Relaxed crystal structures

Lu3Ru (Pnma), relaxed in r2SCAN:
{"group": "Pnma", "cell": {"a": 7.172, "b": 8.832, "c": 6.124}, "sites": [["Lu", "4c", 0.0405, 0.25, 0.1261], ["Lu", "8d", 0.1766, 0.0624, 0.668], ["Ru", "4c", 0.3853, 0.25, 0.9655]]}
